Relaxed crystal structures

FeIr4Al3 (P4/mmm), relaxed in r2SCAN:
{"group": "P4/mmm", "cell": {"a": 2.989, "c": 12.043}, "sites": [["Fe", "1a", 0, 0, 0], ["Ir", "2h", 0.5, 0.5, 0.1281], ["Ir", "2h", 0.5, 0.5, 0.3763], ["Al", "1b", 0, 0, 0.5], ["Al", "2g", 0, 0, 0.2492]]}

FeRu4Al3 (P4/mmm), relaxed in r2SCAN:
{"group": "P4/mmm", "cell": {"a": 2.971, "c": 11.941}, "sites": [["Fe", "1a", 0, 0, 0], ["Ru", "2h", 0.5, 0.5, 0.1222], ["Ru", "2h", 0.5, 0.5, 0.3747], ["Al", "1b", 0, 0, 0.5], ["Al", "2g", 0, 0, 0.252]]}

FeOs2Al2 (I4/mmm), relaxed in r2SCAN:
{"group": "I4/mmm", "cell": {"a": 3.102, "c": 14.125}, "sites": [["Fe", "2a", 0, 0, 0], ["Os", "4e", 0, 0, 0.3943], ["Al", "4e", 0, 0, 0.196]]}

FeRu3Al2 (P4/mmm), relaxed in r2SCAN:
{"group": "P4/mmm", "cell": {"a": 2.966, "c": 8.949}, "sites": [["Fe", "1a", 0, 0, 0], ["Ru", "2h", 0.5, 0.5, 0.1632], ["Ru", "1d", 0.5, 0.5, 0.5], ["Al", "2g", 0, 0, 0.3363]]}

Fe2Ru3Al (Cmmm), relaxed in r2SCAN:
{"group": "Cmmm", "cell": {"a": 12.564, "b": 4.188, "c": 2.98}, "sites": [["Al", "2a", 0, 0, 0], ["Fe", "4g", 0.3347, 0, 0], ["Ru", "2c", 0.5, 0, 0.5], ["Ru", "4h", 0.1684, 0, 0.5]]}

Fe2Ru3Al (P4/mmm), relaxed in r2SCAN:
{"group": "P4/mmm", "cell": {"a": 2.973, "c": 8.894}, "sites": [["Al", "1a", 0, 0, 0], ["Ru", "2h", 0.5, 0.5, 0.169], ["Ru", "1d", 0.5, 0.5, 0.5], ["Fe", "2g", 0, 0, 0.3322]]}

FeOs4Al3 (P4/mmm), relaxed in r2SCAN:
{"group": "P4/mmm", "cell": {"a": 2.98, "c": 12.008}, "sites": [["Fe", "1a", 0, 0, 0], ["Os", "2h", 0.5, 0.5, 0.1209], ["Os", "2h", 0.5, 0.5, 0.3749], ["Al", "1b", 0, 0, 0.5], ["Al", "2g", 0, 0, 0.2521]]}

FeRu5Al4 (P4/mmm), relaxed in r2SCAN:
{"group": "P4/mmm", "cell": {"a": 2.973, "c": 14.917}, "sites": [["Fe", "1a", 0, 0, 0], ["Ru", "2h", 0.5, 0.5, 0.0976], ["Ru", "2h", 0.5, 0.5, 0.2994], ["Ru", "1d", 0.5, 0.5, 0.5], ["Al", "2g", 0, 0, 0.2014], ["Al", "2g", 0, 0, 0.4]]}
